Relaxed surfaces of MgGa2O4 (Fd-3m)

Miller indices refer to the conventional cell with roughly a = 8.3 Å. A slab's termination, or an adsorbate's site, needn't be the most stable one. Unless it was free, the lattice is the bulk crystal's, which may come from another functional.

A (100) slab with F added as an adsorbate (1 F, 16 Ga, 8 Mg and 32 O atoms, net moment 1 μB), relaxed in r2SCAN with the first 29 atoms held:
57
Lattice="8.3394 0 0 0 8.3394 0 0 0 22.6594" pbc="T T F"
Mg 1.775 8.044 6.49
O 1.881 1.925 6.767
O 0.199 3.974 6.812
O 6.063 6.446 6.813
O 4.044 8.143 6.777
O 8.254 0.056 6.989
O 6.383 1.855 7.001
Ga 8.312 2.097 7.023
Ga 2.048 4.099 7.022
O 3.936 4.296 6.996
O 2.148 6.183 6.985
Ga 4.188 6.227 7.027
Ga 6.168 8.302 7.021
Mg 7.305 5.218 7.8
Mg 3.246 1.16 7.956
O 6.349 0.094 8.943
O 8.245 1.991 8.943
O 2.179 4.264 8.943
O 4.076 6.16 8.943
Ga 0 0 9.037
Ga 6.255 2.085 9.037
Ga 4.17 4.17 9.037
Ga 2.085 6.255 9.037
O 4.264 2.179 9.131
O 6.16 4.076 9.131
O 0.094 6.349 9.131
O 1.991 8.245 9.131
Mg 1.042 3.127 10.08
Mg 5.212 7.297 10.08
Ga 4.18 2.095 11.141
O 6.175 2.182 11.058
O 4.266 4.09 11.057
Ga 6.252 4.167 11.089
Ga 8.333 6.249 11.076
O 1.968 6.335 11.059
O 0.081 8.222 11.059
O 4.072 0.112 11.153
O 2.197 1.987 11.153
O 8.235 4.279 11.172
O 6.363 6.15 11.172
Ga 2.073 8.328 11.166
Mg 7.3 0.994 12.29
Mg 3.079 5.214 12.291
O 2.263 0.178 13.129
Ga 2.03 2.083 13.107
Ga 0.095 4.04 13.095
O 6.404 4.32 13.149
Ga 6.124 6.349 13.094
Ga 4.168 8.285 13.107
O 4.094 2.008 13.154
O 8.071 5.985 13.221
O 0.109 2.197 13.29
O 1.96 3.976 13.302
O 4.281 6.365 13.289
O 6.062 8.215 13.302
Mg 5.231 3.138 14.272
F 5.338 3.24 16.019

A (100) slab with F added as an adsorbate (1 F, 16 Ga, 8 Mg and 32 O atoms, net moment 1 μB), relaxed in r2SCAN with the first 29 atoms held:
57
Lattice="8.3394 0 0 0 8.3394 0 0 0 22.6594" pbc="T T F"
Mg 1.775 8.044 6.49
O 1.881 1.925 6.767
O 0.199 3.974 6.812
O 6.063 6.446 6.813
O 4.044 8.143 6.777
O 8.254 0.056 6.989
O 6.383 1.855 7.001
Ga 8.312 2.097 7.023
Ga 2.048 4.099 7.022
O 3.936 4.296 6.996
O 2.148 6.183 6.985
Ga 4.188 6.227 7.027
Ga 6.168 8.302 7.021
Mg 7.305 5.218 7.8
Mg 3.246 1.16 7.956
O 6.349 0.094 8.943
O 8.245 1.991 8.943
O 2.179 4.264 8.943
O 4.076 6.16 8.943
Ga 0 0 9.037
Ga 6.255 2.085 9.037
Ga 4.17 4.17 9.037
Ga 2.085 6.255 9.037
O 4.264 2.179 9.131
O 6.16 4.076 9.131
O 0.094 6.349 9.131
O 1.991 8.245 9.131
Mg 1.042 3.127 10.08
Mg 5.212 7.297 10.08
O 6.182 2.175 11.017
O 0.143 8.182 11.035
O 4.253 4.097 11.052
Ga 6.282 4.192 11.062
Ga 0.026 6.197 11.092
O 2 6.318 11.099
O 4.081 0.131 11.167
O 2.204 2.002 11.183
Ga 4.2 2.131 11.19
O 8.248 4.276 11.224
O 6.385 6.209 11.161
Ga 2.117 8.307 11.161
Mg 7.272 0.883 12.086
Mg 3.092 5.155 12.388
O 6.222 4.356 13.01
Ga 4.196 0.036 13.125
Ga 1.826 2.071 13.072
Ga 6.087 6.367 13.077
O 2.267 0.267 13.167
O 4.357 1.995 13.199
O 8.219 2.168 13.167
Ga 8.335 4.077 13.349
O 7.98 5.959 13.277
O 4.248 6.465 13.306
O 6.119 8.257 13.34
O 1.875 3.901 13.404
Mg 6.114 2.607 13.998
F 7.399 3.618 15.077

A (100) slab with F added as an adsorbate (1 F, 16 Ga, 8 Mg and 32 O atoms, net moment 1 μB), relaxed in r2SCAN with the first 29 atoms held:
57
Lattice="8.3394 0 0 0 8.3394 0 0 0 22.6594" pbc="T T F"
Mg 1.775 8.044 6.49
O 1.881 1.925 6.767
O 0.199 3.974 6.812
O 6.063 6.446 6.813
O 4.044 8.143 6.777
O 8.254 0.056 6.989
O 6.383 1.855 7.001
Ga 8.312 2.097 7.023
Ga 2.048 4.099 7.022
O 3.936 4.296 6.996
O 2.148 6.183 6.985
Ga 4.188 6.227 7.027
Ga 6.168 8.302 7.021
Mg 7.305 5.218 7.8
Mg 3.246 1.16 7.956
O 6.349 0.094 8.943
O 8.245 1.991 8.943
O 2.179 4.264 8.943
O 4.076 6.16 8.943
Ga 0 0 9.037
Ga 6.255 2.085 9.037
Ga 4.17 4.17 9.037
Ga 2.085 6.255 9.037
O 4.264 2.179 9.131
O 6.16 4.076 9.131
O 0.094 6.349 9.131
O 1.991 8.245 9.131
Mg 1.042 3.127 10.08
Mg 5.212 7.297 10.08
O 6.159 2.15 11.013
O 4.237 4.081 11.048
O 0.155 8.198 11.032
Ga 4.153 2.063 11.082
Ga 0.022 6.215 11.135
O 2.021 6.335 11.095
Ga 2.134 8.303 11.132
O 4.061 0.097 11.211
O 2.136 1.954 11.154
Ga 6.213 4.143 11.163
O 8.209 4.252 11.166
O 6.331 6.135 11.183
Mg 7.45 1.063 12.089
Mg 3.182 5.24 12.388
O 3.982 2.125 13.02
Ga 1.973 2.24 13.077
Ga 8.302 4.14 13.118
Ga 6.264 6.514 13.068
O 6.159 0.12 13.166
O 2.36 0.33 13.241
O 6.342 3.976 13.189
O 8.066 6.067 13.16
O 0.082 2.215 13.341
O 1.872 4.082 13.303
Ga 4.248 0.001 13.35
O 4.434 6.462 13.403
Mg 5.728 2.224 14.002
F 4.708 0.937 15.079

A (100) slab with F added as an adsorbate (1 F, 16 Ga, 8 Mg and 32 O atoms, net moment 1 μB), relaxed in r2SCAN with the first 29 atoms held:
57
Lattice="8.3394 0 0 0 8.3394 0 0 0 22.6594" pbc="T T F"
Mg 1.775 8.044 6.49
O 1.881 1.925 6.767
O 0.199 3.974 6.812
O 6.063 6.446 6.813
O 4.044 8.143 6.777
O 8.254 0.056 6.989
O 6.383 1.855 7.001
Ga 8.312 2.097 7.023
Ga 2.048 4.099 7.022
O 3.936 4.296 6.996
O 2.148 6.183 6.985
Ga 4.188 6.227 7.027
Ga 6.168 8.302 7.021
Mg 7.305 5.218 7.8
Mg 3.246 1.16 7.956
O 6.349 0.094 8.943
O 8.245 1.991 8.943
O 2.179 4.264 8.943
O 4.076 6.16 8.943
Ga 0 0 9.037
Ga 6.255 2.085 9.037
Ga 4.17 4.17 9.037
Ga 2.085 6.255 9.037
O 4.264 2.179 9.131
O 6.16 4.076 9.131
O 0.094 6.349 9.131
O 1.991 8.245 9.131
Mg 1.042 3.127 10.08
Mg 5.212 7.297 10.08
O 4.247 4.099 11.04
O 4.069 0.108 11.148
O 2.194 1.991 11.135
Ga 4.117 2.103 11.12
O 6.159 2.183 11.07
Ga 6.221 4.181 11.084
Ga 0.003 6.223 11.065
O 1.949 6.33 11.099
O 0.091 8.205 11.056
Ga 2.058 0.064 11.192
O 8.205 4.25 11.195
O 6.387 6.18 11.179
Mg 7.348 0.951 12.224
Mg 3.082 5.171 12.321
O 2.26 0.251 13.146
Ga 0.114 3.983 13.091
O 6.155 4.399 13.122
Ga 6.093 6.354 13.103
Ga 4.159 8.269 13.07
O 4.243 1.982 13.159
O 1.93 3.862 13.262
O 4.241 6.408 13.29
O 6.08 8.243 13.32
O 7.965 5.821 13.363
O 7.833 2.325 13.541
Ga 2.364 2.084 13.626
Mg 5.931 2.586 13.855
F 2.462 2.03 15.4

A (100) slab with F added as an adsorbate (1 F, 16 Ga, 8 Mg and 32 O atoms, net moment 1 μB), relaxed in r2SCAN with the first 29 atoms held:
57
Lattice="8.3394 0 0 0 8.3394 0 0 0 22.6594" pbc="T T F"
Mg 1.775 8.044 6.49
O 1.881 1.925 6.767
O 0.199 3.974 6.812
O 6.063 6.446 6.813
O 4.044 8.143 6.777
O 8.254 0.056 6.989
O 6.383 1.855 7.001
Ga 8.312 2.097 7.023
Ga 2.048 4.099 7.022
O 3.936 4.296 6.996
O 2.148 6.183 6.985
Ga 4.188 6.227 7.027
Ga 6.168 8.302 7.021
Mg 7.305 5.218 7.8
Mg 3.246 1.16 7.956
O 6.349 0.094 8.943
O 8.245 1.991 8.943
O 2.179 4.264 8.943
O 4.076 6.16 8.943
Ga 0 0 9.037
Ga 6.255 2.085 9.037
Ga 4.17 4.17 9.037
Ga 2.085 6.255 9.037
O 4.264 2.179 9.131
O 6.16 4.076 9.131
O 0.094 6.349 9.131
O 1.991 8.245 9.131
Mg 1.042 3.127 10.08
Mg 5.212 7.297 10.08
O 6.162 2.159 11.009
O 2.162 1.942 11.149
Ga 4.147 2.112 11.08
O 4.289 4.092 11.104
Ga 6.27 4.138 11.054
O 8.236 4.271 11.146
Ga 0.051 6.266 11.142
O 1.997 6.361 11.07
O 0.053 8.255 11.077
O 4.117 0.122 11.197
O 6.363 6.153 11.198
Ga 2.071 8.281 11.168
Mg 7.273 1.079 12.247
Mg 3.466 4.968 12.899
O 3.993 2.098 13.041
Ga 4.141 0 13.114
Ga 1.919 2.054 13.086
Ga 0.094 4.118 13.058
O 6.429 4.131 13.105
Ga 6.301 6.026 13.112
O 2.273 0.176 13.183
O 8.142 6.077 13.192
O 0.06 2.21 13.324
O 1.916 3.927 13.337
O 4.606 6.573 13.424
O 5.768 0.851 13.677
Mg 5.412 2.831 14.118
F 4.302 4.208 14.678

A (100) slab (16 Ga, 8 Mg and 32 O atoms), relaxed in HSE06+D4 with the first 29 atoms held:
56
Lattice="8.3394 0 0 0 8.3394 0 0 0 22.6594" pbc="T T F"
Mg 1.775 8.044 6.49
O 1.881 1.925 6.767
O 0.199 3.974 6.812
O 6.063 6.446 6.813
O 4.044 8.143 6.777
O 8.254 0.056 6.989
O 6.383 1.855 7.001
Ga 8.312 2.097 7.023
Ga 2.048 4.099 7.022
O 3.936 4.296 6.996
O 2.148 6.183 6.985
Ga 4.188 6.227 7.027
Ga 6.168 8.302 7.021
Mg 7.305 5.218 7.8
Mg 3.246 1.16 7.956
O 6.349 0.094 8.943
O 8.245 1.991 8.943
O 2.179 4.264 8.943
O 4.076 6.16 8.943
Ga 0 0 9.037
Ga 6.255 2.085 9.037
Ga 4.17 4.17 9.037
Ga 2.085 6.255 9.037
O 4.264 2.179 9.131
O 6.16 4.076 9.131
O 0.094 6.349 9.131
O 1.991 8.245 9.131
Mg 1.042 3.127 10.08
Mg 5.212 7.297 10.08
O 4.248 4.085 11.031
O 0.146 8.197 10.976
O 4.061 0.127 11.113
O 2.162 1.985 11.136
Ga 4.134 2.112 11.105
O 6.161 2.172 11.134
Ga 6.233 4.209 11.083
O 8.214 4.273 11.115
Ga 0.032 6.233 11.106
O 6.349 6.179 11.138
O 2.022 6.32 11.053
Ga 2.101 8.299 11.13
Mg 7.462 0.874 12.147
Mg 3.136 5.203 12.345
Ga 0.013 4.191 13.041
Ga 4.154 8.326 13.045
O 2.219 0.227 13.093
O 4.074 2.002 13.115
Ga 1.963 2.113 13.058
O 6.338 4.268 13.109
O 8.115 6.123 13.083
Ga 6.227 6.368 13.056
O 6.074 0.095 13.278
O 8.243 2.265 13.275
O 1.881 3.968 13.271
O 4.371 6.458 13.271
Mg 5.95 2.394 13.44

A (100) slab with F added as an adsorbate (1 F, 16 Ga, 8 Mg and 32 O atoms, net moment 1 μB), relaxed in HSE06+D4 with the first 29 atoms held:
57
Lattice="8.3394 0 0 0 8.3394 0 0 0 22.6594" pbc="T T F"
Mg 1.775 8.044 6.49
O 1.881 1.925 6.767
O 0.199 3.974 6.812
O 6.063 6.446 6.813
O 4.044 8.143 6.777
O 8.254 0.056 6.989
O 6.383 1.855 7.001
Ga 8.312 2.097 7.023
Ga 2.048 4.099 7.022
O 3.936 4.296 6.996
O 2.148 6.183 6.985
Ga 4.188 6.227 7.027
Ga 6.168 8.302 7.021
Mg 7.305 5.218 7.8
Mg 3.246 1.16 7.956
O 6.349 0.094 8.943
O 8.245 1.991 8.943
O 2.179 4.264 8.943
O 4.076 6.16 8.943
Ga 0 0 9.037
Ga 6.255 2.085 9.037
Ga 4.17 4.17 9.037
Ga 2.085 6.255 9.037
O 4.264 2.179 9.131
O 6.16 4.076 9.131
O 0.094 6.349 9.131
O 1.991 8.245 9.131
Mg 1.042 3.127 10.08
Mg 5.212 7.297 10.08
O 6.175 2.185 11.042
O 4.269 4.09 11.041
Ga 8.33 6.246 11.044
O 1.958 6.333 11.045
O 0.079 8.212 11.046
O 4.067 0.114 11.121
O 2.199 1.983 11.12
Ga 4.179 2.094 11.117
Ga 6.251 4.166 11.07
Ga 2.071 8.326 11.142
O 8.236 4.287 11.152
O 6.372 6.151 11.151
Mg 7.293 0.987 12.255
Mg 3.072 5.209 12.254
O 2.266 0.181 13.091
O 4.094 2.008 13.112
Ga 2.03 2.075 13.061
Ga 0.098 4.014 13.055
O 6.417 4.332 13.111
Ga 6.099 6.352 13.054
Ga 4.16 8.285 13.061
O 0.111 2.181 13.238
O 8.045 5.961 13.241
O 4.266 6.366 13.238
O 1.957 3.967 13.253
O 6.051 8.211 13.254
Mg 5.229 3.146 14.201
F 5.342 3.262 15.944
